Relaxed structures from a DFT study of an adatom of Ni on free-standing monolayer 1T-SnS2

They can include metastable forms and reference structures, such as a clean host or a free molecule. Learned potentials proposed many of the starting structures, and made any amorphous part.

A slab (NiS72Sn36, charge +1, net moment 1 μB), relaxed in HSE06:
109
Lattice="21.9573 0 0 -10.9787 19.0156 0 0 0 19" pbc="T T F"
S 19.995 1.164 7.854
S 11.01 16.736 7.867
S 1.929 1.109 7.979
S 16.447 1.063 8.028
S 14.618 4.231 8.033
S 18.288 4.243 8.032
S -1.823 7.401 8.048
S 12.796 7.39 8.043
S 16.459 7.399 8.034
S 10.973 10.549 8.039
S -3.656 10.568 8.039
S 14.636 10.558 8.038
S 9.146 13.715 8.035
S 12.818 13.72 8.043
S 5.462 1.044 8.114
S 9.133 1.055 8.077
S 12.797 1.057 8.055
S 0.007 4.227 8.089
S 3.637 4.208 8.11
S 7.3 4.215 8.081
S 10.96 4.22 8.058
S 1.832 7.393 8.073
S 5.481 7.383 8.075
S 9.135 7.384 8.059
S 0.01 10.569 8.052
S 3.666 10.566 8.061
S 7.315 10.556 8.057
S -5.481 13.738 8.055
S -1.822 13.74 8.055
S 1.84 13.739 8.057
S 5.499 13.741 8.06
S -7.314 16.907 8.1
S -3.662 16.904 8.08
S 0.003 16.907 8.063
S 3.67 16.907 8.058
S 7.341 16.915 8.056
Sn 10.911 18.982 8.714
Sn 10.976 -0.001 9.517
Sn 14.619 0.003 9.503
Sn 18.249 0.016 9.47
Sn -1.861 3.248 9.505
Sn 5.488 3.168 9.546
Sn 9.141 3.168 9.526
Sn 12.793 3.172 9.502
Sn 16.439 3.19 9.474
Sn 7.314 6.333 9.525
Sn 10.97 6.334 9.505
Sn 14.625 6.343 9.491
Sn -3.675 6.372 9.49
Sn -0.005 6.376 9.527
Sn 3.659 6.352 9.538
Sn -5.488 9.509 9.488
Sn -1.829 9.521 9.494
Sn 1.832 9.52 9.513
Sn 5.488 9.506 9.516
Sn 9.144 9.495 9.504
Sn 12.806 9.496 9.495
Sn -7.297 12.648 9.498
Sn 10.983 12.645 9.483
Sn -3.647 12.671 9.498
Sn 0.006 12.68 9.504
Sn 3.659 12.678 9.51
Sn 7.313 12.661 9.507
Sn -9.096 15.783 9.521
Sn -5.458 15.823 9.537
Sn -1.818 15.842 9.516
Sn 1.83 15.846 9.51
Sn 5.478 15.84 9.514
Sn 9.14 15.8 9.477
Sn -3.647 19.008 9.543
Sn 1.815 3.21 9.586
Sn -7.29 18.981 9.595
S 9.205 17.995 10.846
S 14.645 2.117 10.942
S 18.308 2.107 10.906
S 12.807 5.281 10.949
S 16.464 5.282 10.935
S -3.666 8.465 10.945
S 14.638 8.45 10.942
S -5.479 11.606 10.949
S 9.155 11.625 10.948
S 12.807 11.616 10.942
S 10.978 14.803 10.917
S 5.504 17.968 10.949
S 3.613 2.088 11
S 7.309 2.107 10.99
S 10.979 2.111 10.966
S -0.078 2.277 11.04
S -1.862 5.328 10.96
S 1.821 5.32 11
S 5.478 5.277 10.988
S 9.145 5.281 10.97
S -0.006 8.474 10.966
S 3.658 8.467 10.975
S 7.316 8.453 10.966
S 10.976 8.45 10.951
S -1.825 11.622 10.952
S 1.833 11.629 10.962
S 5.493 11.628 10.964
S -7.293 14.737 10.97
S -3.64 14.772 10.972
S 0.01 14.788 10.963
S 3.665 14.793 10.965
S 7.332 14.801 10.952
S -5.457 17.934 11.008
S -1.815 17.951 10.978
S 1.839 17.959 10.963
Ni 0.154 0.078 11.146
S -9.027 17.801 11.067

A slab (NiS72Sn36, charge +1, net moment 1 μB), relaxed in HSE06:
109
Lattice="21.9573 0 0 -10.9787 19.0156 0 0 0 19" pbc="T T F"
S 1.835 1.083 7.525
S 5.491 1.059 7.545
S 12.807 1.059 7.546
S 16.462 1.083 7.526
S 20.127 1.059 7.463
S 0.036 4.222 7.524
S 3.691 4.24 7.526
S 7.326 4.225 7.549
S 10.973 4.225 7.55
S 14.609 4.239 7.528
S 18.262 4.222 7.524
S -1.83 7.39 7.537
S 1.837 7.394 7.546
S 5.495 7.394 7.547
S 9.149 7.387 7.548
S 12.804 7.393 7.548
S 16.461 7.394 7.547
S 7.316 10.545 7.536
S 10.983 10.545 7.536
S -3.661 10.562 7.546
S 0.002 10.562 7.546
S 3.663 10.56 7.547
S 14.636 10.56 7.547
S -5.491 13.733 7.543
S -1.83 13.733 7.546
S 1.832 13.733 7.543
S 5.491 13.728 7.533
S 9.149 13.664 7.476
S 12.807 13.728 7.533
S -7.325 16.906 7.531
S -3.661 16.903 7.545
S 0.001 16.903 7.545
S 3.665 16.906 7.531
S 7.343 16.885 7.508
S 10.955 16.885 7.508
S 9.149 1.057 7.551
Sn -1.83 3.19 8.894
Sn 9.149 15.735 8.873
Sn -10.972 19.012 8.901
Sn 7.313 19.012 8.901
Sn 1.895 3.205 8.956
Sn 5.51 3.17 8.998
Sn 9.149 3.167 9.004
Sn 12.789 3.17 8.999
Sn 16.405 3.204 8.96
Sn 7.323 6.337 9.003
Sn 10.975 6.337 9.004
Sn -3.663 6.352 8.989
Sn 0.004 6.353 8.988
Sn 3.673 6.352 8.998
Sn 14.626 6.352 8.999
Sn -5.489 9.512 8.998
Sn -1.83 9.513 8.993
Sn 1.83 9.512 8.998
Sn 5.489 9.502 9
Sn 9.149 9.496 8.994
Sn 12.809 9.502 9
Sn 7.309 12.647 8.975
Sn 10.989 12.647 8.975
Sn -7.314 12.672 8.992
Sn -3.658 12.677 8.997
Sn -0.002 12.677 8.997
Sn 3.655 12.672 8.992
Sn -9.139 15.837 8.976
Sn -5.485 15.842 8.991
Sn -1.83 15.843 8.997
Sn 1.826 15.842 8.991
Sn 5.48 15.837 8.976
Sn -7.308 19.011 8.986
Sn -3.655 19.011 8.998
Sn -0.004 19.011 8.998
Sn 3.649 19.011 8.987
S -0.073 2.083 10.428
S 3.648 2.112 10.437
S 14.649 2.111 10.438
S 18.37 2.083 10.428
S -1.829 5.26 10.408
S 1.828 5.271 10.437
S 5.487 5.278 10.45
S 16.471 5.272 10.438
S -3.657 8.448 10.446
S -0.001 8.448 10.446
S -5.49 11.622 10.448
S -1.83 11.619 10.448
S 1.831 11.622 10.448
S 5.493 11.626 10.444
S 9.149 11.626 10.428
S 12.805 11.626 10.444
S -7.329 14.793 10.439
S -3.663 14.789 10.447
S 0.004 14.789 10.447
S 3.67 14.793 10.439
S 7.351 14.806 10.4
S 10.947 14.806 10.399
S -9.178 17.967 10.401
S -5.498 17.956 10.443
S -1.83 17.954 10.45
S 1.838 17.955 10.444
S 5.518 17.967 10.402
S 9.149 18.07 10.433
S 7.317 2.106 10.454
S 10.98 2.106 10.455
S 9.149 5.279 10.456
S 12.811 5.278 10.451
S 3.658 8.452 10.453
S 7.32 8.452 10.451
S 10.978 8.452 10.451
S 14.64 8.453 10.453
Ni 20.127 1.071 11.537

A slab (NiS72Sn36), relaxed in HSE06:
109
Lattice="21.9573 0 0 -10.9787 19.0156 0 0 0 19" pbc="T T F"
S 1.974 1.14 7.914
S 19.984 1.14 7.913
S 10.979 16.737 7.912
S 5.494 1.05 8.136
S 9.149 1.058 8.135
S 12.808 1.058 8.134
S 16.464 1.05 8.133
S 3.656 4.232 8.136
S 7.318 4.225 8.135
S 10.979 4.225 8.136
S 14.64 4.225 8.134
S 18.302 4.233 8.135
S 0 4.257 8.116
S -1.831 7.406 8.126
S 1.832 7.406 8.126
S 5.491 7.394 8.134
S 9.149 7.395 8.136
S 12.809 7.395 8.135
S 16.467 7.395 8.134
S -3.66 10.564 8.126
S 0 10.567 8.124
S 3.66 10.564 8.125
S 7.32 10.563 8.132
S 10.979 10.565 8.132
S 14.638 10.563 8.133
S -5.48 13.727 8.125
S -1.827 13.732 8.124
S 1.827 13.732 8.123
S 5.48 13.727 8.123
S 9.142 13.733 8.132
S 12.817 13.734 8.133
S -7.292 16.888 8.115
S -3.649 16.899 8.126
S 0 16.904 8.125
S 3.649 16.899 8.124
S 7.293 16.888 8.113
Sn 0.001 0 8.744
Sn 10.979 -0.002 9.582
Sn -1.817 3.194 9.579
Sn 1.817 3.194 9.579
Sn 5.487 3.168 9.583
Sn 9.148 3.169 9.587
Sn 12.81 3.169 9.586
Sn 16.471 3.168 9.581
Sn 7.319 6.338 9.587
Sn 10.979 6.339 9.584
Sn 14.639 6.338 9.586
Sn -3.657 6.35 9.586
Sn 0 6.36 9.582
Sn 3.658 6.35 9.587
Sn -5.487 9.509 9.582
Sn -1.83 9.514 9.576
Sn 1.83 9.514 9.576
Sn 5.488 9.509 9.581
Sn 9.149 9.509 9.585
Sn 12.809 9.509 9.585
Sn -7.308 12.673 9.585
Sn -3.654 12.674 9.576
Sn 0 12.677 9.573
Sn 3.655 12.674 9.574
Sn 7.308 12.673 9.583
Sn 10.979 12.68 9.579
Sn -9.121 15.845 9.577
Sn -5.47 15.835 9.581
Sn -1.824 15.844 9.576
Sn 1.825 15.844 9.575
Sn 5.471 15.836 9.579
Sn 9.121 15.845 9.576
Sn -7.303 18.992 9.58
Sn -3.65 19.008 9.587
Sn 3.651 19.008 9.584
Sn 7.304 18.992 9.577
S 3.633 2.098 11.004
S 7.315 2.112 11.034
S 10.979 2.112 11.035
S 14.643 2.112 11.032
S 18.324 2.097 11.003
S 0 2.175 11.004
S -1.833 5.315 11.031
S 1.834 5.315 11.031
S 5.487 5.279 11.034
S 9.149 5.282 11.036
S 12.809 5.282 11.035
S 16.471 5.279 11.033
S -3.661 8.461 11.033
S 0 8.467 11.031
S 3.662 8.461 11.033
S 7.319 8.453 11.034
S 10.979 8.452 11.034
S 14.639 8.452 11.034
S -5.482 11.615 11.032
S -1.827 11.622 11.027
S 1.828 11.622 11.027
S 5.483 11.615 11.031
S 9.151 11.626 11.03
S 12.807 11.625 11.031
S -7.293 14.771 11.03
S -3.646 14.782 11.03
S 0.001 14.788 11.027
S 3.647 14.783 11.028
S 7.293 14.771 11.028
S 10.978 14.82 11.001
S -9.096 17.928 11.003
S -5.459 17.946 11.031
S 5.46 17.946 11.029
S 9.095 17.928 11.002
S -1.82 17.956 11.033
S 1.822 17.956 11.032
Ni 0 0 11.088

A slab (NiS72Sn36, net moment 2 μB), relaxed in HSE06:
109
Lattice="21.9573 0 0 -10.9787 19.0156 0 0 0 19" pbc="T T F"
S 2.048 1.182 7.89
S 19.925 1.18 7.876
S 10.984 16.666 7.875
S 5.497 1.05 8.117
S 16.459 1.049 8.107
S 9.152 1.056 8.112
S 12.805 1.055 8.111
S 0.003 4.238 8.091
S 3.658 4.235 8.116
S 7.317 4.224 8.108
S 10.972 4.221 8.107
S 14.625 4.227 8.092
S 18.283 4.245 8.079
S -1.823 7.409 8.081
S 1.83 7.405 8.099
S 5.491 7.397 8.11
S 9.142 7.391 8.106
S 12.803 7.391 8.095
S 16.459 7.4 8.084
S -3.656 10.567 8.082
S 0.008 10.572 8.094
S 3.665 10.569 8.105
S 7.317 10.562 8.109
S 10.973 10.552 8.091
S 14.639 10.554 8.084
S -5.474 13.733 8.082
S -1.82 13.737 8.095
S 1.837 13.738 8.106
S 5.487 13.74 8.113
S 9.138 13.729 8.106
S 12.818 13.711 8.079
S -7.307 16.9 8.092
S -3.651 16.898 8.101
S 0.006 16.905 8.107
S 3.664 16.898 8.114
S 7.322 16.905 8.116
Sn 0.004 0.002 8.67
Sn -1.845 3.204 9.522
Sn 16.455 3.176 9.534
Sn 14.634 6.34 9.544
Sn -3.666 6.358 9.532
Sn -0.003 6.36 9.548
Sn -5.488 9.509 9.534
Sn -1.828 9.515 9.535
Sn 1.832 9.514 9.549
Sn 12.807 9.503 9.544
Sn -7.306 12.662 9.532
Sn -3.653 12.675 9.535
Sn 0.005 12.68 9.549
Sn 10.978 12.662 9.533
Sn -9.127 15.816 9.522
Sn -5.473 15.833 9.549
Sn 10.98 0 9.561
Sn 14.635 0 9.564
Sn 18.297 -0.001 9.56
Sn 1.816 3.185 9.561
Sn 5.489 3.169 9.555
Sn 9.145 3.168 9.563
Sn 12.803 3.169 9.557
Sn 3.66 6.347 9.56
Sn 7.316 6.336 9.562
Sn 10.975 6.336 9.553
Sn 5.49 9.509 9.559
Sn 9.146 9.503 9.556
Sn 3.662 12.679 9.559
Sn 7.317 12.674 9.563
Sn -1.823 15.845 9.551
Sn 1.833 15.847 9.56
Sn 5.485 15.844 9.574
Sn 9.148 15.846 9.56
Sn -7.312 18.995 9.562
Sn -3.652 19.011 9.562
S 3.629 2.096 10.991
S 7.312 2.116 11.013
S 10.977 2.113 11.012
S 14.64 2.125 11.004
S 18.31 2.122 10.969
S -1.851 5.314 10.979
S 1.827 5.303 11.001
S 5.488 5.275 11.012
S 9.148 5.282 11.01
S 12.808 5.284 11.001
S 16.463 5.284 10.987
S 7.319 8.45 11.01
S 10.98 8.45 11
S -3.664 8.462 10.985
S -0.003 8.465 10.997
S 3.659 8.459 11.007
S 14.64 8.452 10.99
S -5.482 11.611 10.985
S -1.829 11.621 10.992
S 1.831 11.623 11.004
S 5.49 11.619 11.012
S 9.16 11.616 11.003
S 12.807 11.615 10.986
S -7.302 14.756 10.98
S -3.65 14.78 10.999
S 0.002 14.789 11.005
S 3.657 14.788 11.018
S 7.321 14.784 11.011
S 10.993 14.795 10.969
S -5.473 17.947 11.003
S 9.087 17.923 11.039
S -1.823 17.955 11.009
S 1.828 17.96 11.013
S 5.486 17.964 11.012
Ni 0.081 0.048 11.125
S -0.055 2.31 11.08
S -9.008 17.814 11.079

A slab (NiS72Sn36, charge -1, net moment 1 μB), relaxed in HSE06:
109
Lattice="21.9573 0 0 -10.9787 19.0156 0 0 0 19" pbc="T T F"
S 2.068 1.193 7.892
S 19.891 1.194 7.892
S 10.979 16.629 7.892
S 0 4.261 8.125
S -1.827 7.413 8.145
S 1.828 7.413 8.145
S -3.66 10.564 8.149
S 0 10.568 8.144
S 3.661 10.564 8.149
S -5.473 13.727 8.145
S -1.826 13.732 8.144
S 1.827 13.732 8.144
S 5.474 13.727 8.145
S -7.288 16.885 8.125
S -3.645 16.892 8.145
S 0.001 16.904 8.149
S 3.647 16.892 8.145
S 7.289 16.885 8.126
S 5.505 1.052 8.157
S 9.156 1.06 8.161
S 12.802 1.06 8.162
S 16.454 1.052 8.158
S 3.663 4.242 8.157
S 7.324 4.228 8.163
S 10.979 4.224 8.169
S 14.635 4.228 8.164
S 18.295 4.242 8.157
S 5.496 7.4 8.162
S 9.148 7.396 8.169
S 12.811 7.396 8.17
S 16.462 7.4 8.162
S 7.319 10.557 8.162
S 10.979 10.56 8.164
S 14.64 10.557 8.162
S 9.138 13.723 8.158
S 12.821 13.723 8.157
Sn 0.001 0 8.693
Sn 10.979 -0.001 9.608
Sn -1.811 3.167 9.585
Sn 1.812 3.167 9.585
Sn 5.482 3.165 9.605
Sn 9.146 3.168 9.618
Sn 12.812 3.168 9.618
Sn 16.477 3.165 9.605
Sn -3.654 6.342 9.609
Sn 0.001 6.346 9.6
Sn 3.655 6.342 9.609
Sn 7.316 6.337 9.618
Sn 10.979 6.339 9.618
Sn 14.642 6.337 9.618
Sn -5.488 9.509 9.609
Sn -1.829 9.509 9.596
Sn 1.83 9.509 9.596
Sn 5.489 9.509 9.608
Sn 9.149 9.512 9.618
Sn 12.809 9.512 9.619
Sn -7.313 12.68 9.609
Sn -3.658 12.677 9.596
Sn 0.001 12.677 9.593
Sn 3.659 12.677 9.596
Sn 7.314 12.68 9.609
Sn 10.979 12.687 9.605
Sn -5.483 15.843 9.6
Sn -1.829 15.846 9.596
Sn 1.83 15.846 9.596
Sn 5.484 15.843 9.6
Sn -9.142 15.864 9.585
Sn 9.143 15.864 9.585
Sn -7.33 19.001 9.585
Sn -3.659 19.01 9.609
Sn 3.66 19.01 9.609
Sn 7.331 19.001 9.585
S 3.643 2.104 11.026
S 18.315 2.104 11.026
S -1.831 5.307 11.044
S 1.832 5.307 11.044
S 0.001 8.464 11.049
S -1.829 11.621 11.046
S 1.83 11.621 11.046
S -7.299 14.776 11.044
S -3.648 14.784 11.049
S 0.001 14.79 11.046
S 3.649 14.784 11.049
S 7.3 14.776 11.045
S 10.98 14.81 11.026
S -5.467 17.949 11.044
S 5.468 17.949 11.045
Ni 0 0.001 11.108
S 7.319 2.12 11.062
S 10.979 2.112 11.065
S 14.639 2.12 11.062
S 0 2.225 11.062
S 5.496 5.278 11.062
S 9.149 5.282 11.067
S 12.809 5.282 11.067
S 16.463 5.278 11.063
S -3.661 8.462 11.055
S 3.662 8.462 11.055
S 7.319 8.452 11.065
S 10.979 8.452 11.068
S 14.64 8.452 11.066
S -5.481 11.614 11.055
S 5.482 11.614 11.055
S 9.156 11.618 11.063
S 12.802 11.618 11.063
S -9.052 17.903 11.062
S 9.053 17.904 11.063
S -1.819 17.956 11.054
S 1.82 17.956 11.055

A slab (NiS72Sn36, charge +2, net moment 2 μB), relaxed in rev-vdW-DF2:
109
Lattice="22.0974 0 0 -11.0487 19.1369 0 0 0 19" pbc="T T F"
S 3.768 4.302 7.406
S 14.649 4.302 7.399
S 9.209 13.725 7.4
S 1.809 1.077 7.518
S 5.521 1.064 7.507
S 9.208 1.065 7.515
S 12.895 1.063 7.502
S 16.609 1.077 7.513
S 20.258 1.064 7.55
S -0.004 4.218 7.519
S 18.423 4.218 7.515
S 7.384 4.255 7.491
S 11.031 4.255 7.488
S -1.839 7.428 7.514
S 1.841 7.439 7.509
S 9.208 7.443 7.488
S 16.578 7.44 7.503
S 5.536 7.457 7.492
S 12.881 7.458 7.487
S -3.678 10.63 7.521
S 0 10.629 7.523
S 3.685 10.631 7.517
S 7.359 10.615 7.489
S 11.057 10.616 7.487
S 14.733 10.632 7.513
S -5.523 13.826 7.52
S -1.84 13.822 7.527
S 1.844 13.825 7.521
S 5.527 13.825 7.504
S 12.89 13.826 7.503
S -7.377 17.02 7.512
S -3.685 17.011 7.521
S 0.005 17.01 7.52
S 3.697 17.019 7.51
S 7.396 17.034 7.514
S 11.023 17.035 7.515
Sn 1.993 3.277 8.81
Sn 16.425 3.277 8.804
Sn 9.209 15.775 8.804
Sn -1.841 3.209 9.002
Sn 5.57 3.194 8.97
Sn 9.209 3.191 8.995
Sn 12.847 3.194 8.965
Sn -3.686 6.402 8.998
Sn 0.006 6.402 9.002
Sn 3.71 6.416 8.972
Sn 7.377 6.385 8.981
Sn 11.041 6.385 8.978
Sn 14.707 6.416 8.965
Sn -5.521 9.58 9
Sn -1.84 9.578 9.01
Sn 1.841 9.58 9.004
Sn 5.527 9.569 8.997
Sn 9.209 9.559 8.978
Sn 12.891 9.569 8.993
Sn 7.349 12.718 8.966
Sn 11.069 12.718 8.965
Sn -7.354 12.755 8.999
Sn -3.678 12.761 9.013
Sn -0.002 12.761 9.014
Sn 3.674 12.755 9.001
Sn -9.189 15.933 8.997
Sn -5.515 15.944 9.008
Sn -1.84 15.944 9.013
Sn 1.835 15.944 9.007
Sn 5.509 15.933 8.997
Sn -11.032 19.128 9.002
Sn -7.343 19.13 9
Sn -3.673 19.13 9.001
Sn -0.007 19.13 8.999
Sn 3.663 19.13 8.996
Sn 7.351 19.128 8.999
S 3.636 2.16 10.429
S 14.782 2.161 10.423
S 1.848 5.257 10.43
S 12.901 5.311 10.448
S 16.569 5.257 10.424
S 9.209 11.706 10.449
S 7.422 14.911 10.424
S 10.996 14.91 10.424
S 7.36 2.128 10.484
S 11.06 2.128 10.482
S -1.841 5.314 10.481
S 5.518 5.311 10.453
S 9.21 5.319 10.473
S -3.686 8.498 10.491
S 0.005 8.498 10.494
S 3.681 8.499 10.486
S 7.37 8.505 10.473
S 11.049 8.505 10.471
S 14.737 8.498 10.481
S -5.525 11.694 10.493
S -1.84 11.691 10.501
S 1.845 11.695 10.496
S 5.532 11.703 10.483
S 12.887 11.703 10.481
S -7.374 14.885 10.49
S -3.685 14.887 10.5
S 0.006 14.888 10.5
S 3.694 14.886 10.49
S -9.208 18.075 10.48
S -5.528 18.082 10.492
S -1.839 18.077 10.494
S 1.849 18.082 10.489
S 5.528 18.076 10.477
S -0.129 2.052 10.643
S 18.543 2.052 10.641
S 9.208 18.222 10.641
Ni 20.255 1.062 11.601

A slab (NiS72Sn36, charge +1, net moment 1 μB), relaxed in rev-vdW-DF2:
109
Lattice="22.0974 0 0 -11.0487 19.1369 0 0 0 19" pbc="T T F"
S 1.994 1.153 7.901
S 20.102 1.167 7.876
S 11.06 16.826 7.874
S 5.523 1.056 8.13
S 9.204 1.061 8.139
S 12.889 1.06 8.137
S 16.563 1.06 8.115
S 7.359 4.248 8.131
S 11.039 4.247 8.127
S 0.004 4.266 8.105
S 3.676 4.255 8.131
S 14.716 4.252 8.107
S 18.397 4.27 8.083
S 1.846 7.447 8.133
S 5.521 7.44 8.139
S 9.197 7.436 8.127
S 12.88 7.436 8.11
S 16.565 7.445 8.099
S -1.835 7.452 8.106
S -3.677 10.635 8.106
S 0.011 10.64 8.128
S 3.69 10.638 8.143
S 7.362 10.631 8.136
S 11.04 10.618 8.106
S 14.73 10.623 8.099
S -5.513 13.822 8.106
S -1.829 13.827 8.128
S 1.853 13.828 8.145
S 5.53 13.829 8.15
S 9.199 13.813 8.114
S 12.897 13.796 8.082
S -7.352 17.008 8.104
S -3.676 17.013 8.134
S 0.009 17.014 8.143
S 3.693 17.012 8.15
S 7.37 17.013 8.131
Sn 11.037 19.13 8.649
Sn 11.049 0 9.628
Sn 14.721 0.001 9.628
Sn 18.388 0.005 9.592
Sn 1.834 3.225 9.604
Sn 5.526 3.191 9.61
Sn 9.204 3.189 9.621
Sn 12.881 3.192 9.612
Sn 16.553 3.203 9.583
Sn -1.868 3.259 9.559
Sn -3.694 6.408 9.585
Sn -0.004 6.413 9.61
Sn 3.684 6.392 9.625
Sn 7.364 6.376 9.621
Sn 11.043 6.376 9.608
Sn 14.723 6.382 9.593
Sn -5.523 9.569 9.586
Sn -1.84 9.58 9.599
Sn 1.844 9.58 9.622
Sn 5.524 9.568 9.627
Sn 9.204 9.559 9.611
Sn 12.889 9.559 9.593
Sn -7.346 12.734 9.584
Sn 7.361 12.747 9.627
Sn 11.051 12.733 9.581
Sn -3.672 12.753 9.599
Sn 0.006 12.761 9.621
Sn 3.683 12.759 9.635
Sn -9.162 15.89 9.557
Sn -5.497 15.927 9.61
Sn -1.83 15.944 9.622
Sn 1.843 15.947 9.635
Sn 5.514 15.942 9.643
Sn 9.197 15.92 9.59
Sn -7.338 19.112 9.603
Sn -3.671 19.131 9.625
S 18.447 2.131 11.038
S 11.068 14.91 11.036
S 9.268 18.107 11.027
Ni 0.111 0.068 11.071
S 3.628 2.095 11.068
S 7.346 2.121 11.105
S 11.046 2.128 11.107
S 14.744 2.135 11.093
S -0.076 2.215 11.106
S -1.86 5.344 11.07
S 1.825 5.32 11.102
S 5.51 5.302 11.105
S 9.203 5.313 11.102
S 12.892 5.318 11.089
S 16.577 5.316 11.07
S -3.688 8.514 11.078
S -0.005 8.516 11.099
S 3.679 8.507 11.113
S 7.366 8.503 11.106
S 11.051 8.506 11.089
S 14.734 8.507 11.076
S -5.52 11.687 11.077
S -1.843 11.694 11.094
S 1.842 11.697 11.114
S 5.529 11.696 11.118
S 9.221 11.701 11.092
S 12.892 11.698 11.069
S -7.352 14.855 11.069
S -3.676 14.874 11.099
S 0.003 14.884 11.114
S 3.687 14.886 11.126
S 7.381 14.894 11.109
S -9.173 17.965 11.101
S -5.529 18.057 11.102
S -1.843 18.07 11.114
S 1.845 18.078 11.118
S 5.541 18.081 11.11

A slab (NiS72Sn36), relaxed in rev-vdW-DF2:
109
Lattice="22.0974 0 0 -11.0487 19.1369 0 0 0 19" pbc="T T F"
S 1.999 1.155 7.89
S 20.096 1.154 7.894
S 11.046 16.828 7.893
S 5.53 1.058 8.136
S 9.207 1.064 8.137
S 12.891 1.064 8.139
S 16.567 1.058 8.141
S -0.001 4.29 8.117
S 3.681 4.26 8.136
S 7.364 4.252 8.137
S 11.049 4.252 8.139
S 14.733 4.251 8.14
S 18.415 4.259 8.138
S 5.525 7.441 8.137
S 9.207 7.443 8.139
S 12.891 7.442 8.139
S 16.572 7.44 8.138
S -1.844 7.451 8.131
S 1.844 7.452 8.13
S -3.683 10.631 8.129
S 0 10.634 8.126
S 3.683 10.632 8.13
S 7.367 10.632 8.139
S 11.048 10.634 8.139
S 14.73 10.631 8.138
S -5.518 13.813 8.13
S -1.839 13.819 8.126
S 1.839 13.82 8.128
S 5.517 13.815 8.134
S 9.199 13.82 8.14
S 12.897 13.818 8.137
S -7.334 16.991 8.115
S -3.673 17.008 8.13
S 0.001 17.011 8.13
S 3.674 17.008 8.134
S 7.333 16.992 8.122
Sn 0 0 8.683
Sn -1.833 3.219 9.614
Sn 1.831 3.219 9.613
Sn 5.521 3.188 9.621
Sn 9.206 3.189 9.623
Sn 12.89 3.189 9.625
Sn 16.575 3.188 9.625
Sn -3.681 6.391 9.627
Sn 0 6.402 9.621
Sn 3.68 6.391 9.625
Sn 7.365 6.378 9.623
Sn 11.048 6.379 9.622
Sn 14.732 6.378 9.625
Sn -5.523 9.569 9.62
Sn -1.842 9.574 9.614
Sn 1.841 9.574 9.614
Sn 5.522 9.569 9.62
Sn 9.207 9.569 9.624
Sn 12.89 9.569 9.624
Sn -7.354 12.754 9.626
Sn -3.678 12.755 9.613
Sn 0 12.758 9.609
Sn 3.677 12.755 9.616
Sn 7.354 12.754 9.629
Sn 11.048 12.761 9.624
Sn -9.177 15.94 9.613
Sn -5.505 15.936 9.62
Sn -1.836 15.944 9.613
Sn 1.836 15.944 9.616
Sn 5.504 15.936 9.625
Sn 9.176 15.941 9.618
Sn -7.344 19.113 9.611
Sn -3.673 19.129 9.625
Sn 0 19.135 9.62
Sn 3.673 19.129 9.629
Sn 7.344 19.113 9.618
Ni -0.001 -0.001 11.075
S 3.655 2.111 11.077
S 7.361 2.125 11.105
S 11.048 2.125 11.107
S 14.735 2.125 11.109
S 18.441 2.112 11.081
S -0.001 2.16 11.077
S -1.843 5.348 11.106
S 1.843 5.349 11.105
S 5.521 5.312 11.105
S 9.207 5.316 11.107
S 12.889 5.316 11.108
S 16.576 5.313 11.108
S -3.685 8.515 11.106
S 0 8.52 11.103
S 3.685 8.514 11.105
S 7.365 8.505 11.106
S 11.049 8.505 11.107
S 14.732 8.506 11.107
S -5.518 11.688 11.105
S -1.84 11.696 11.099
S 1.838 11.696 11.099
S 5.517 11.687 11.107
S 9.208 11.699 11.108
S 12.889 11.699 11.107
S -7.337 14.867 11.105
S -3.67 14.877 11.102
S -0.001 14.881 11.099
S 3.668 14.876 11.106
S 7.337 14.866 11.11
S 11.049 14.915 11.08
S -9.178 18.057 11.076
S -5.495 18.058 11.104
S -1.833 18.071 11.105
S 1.831 18.071 11.107
S 5.494 18.058 11.11
S 9.177 18.057 11.082
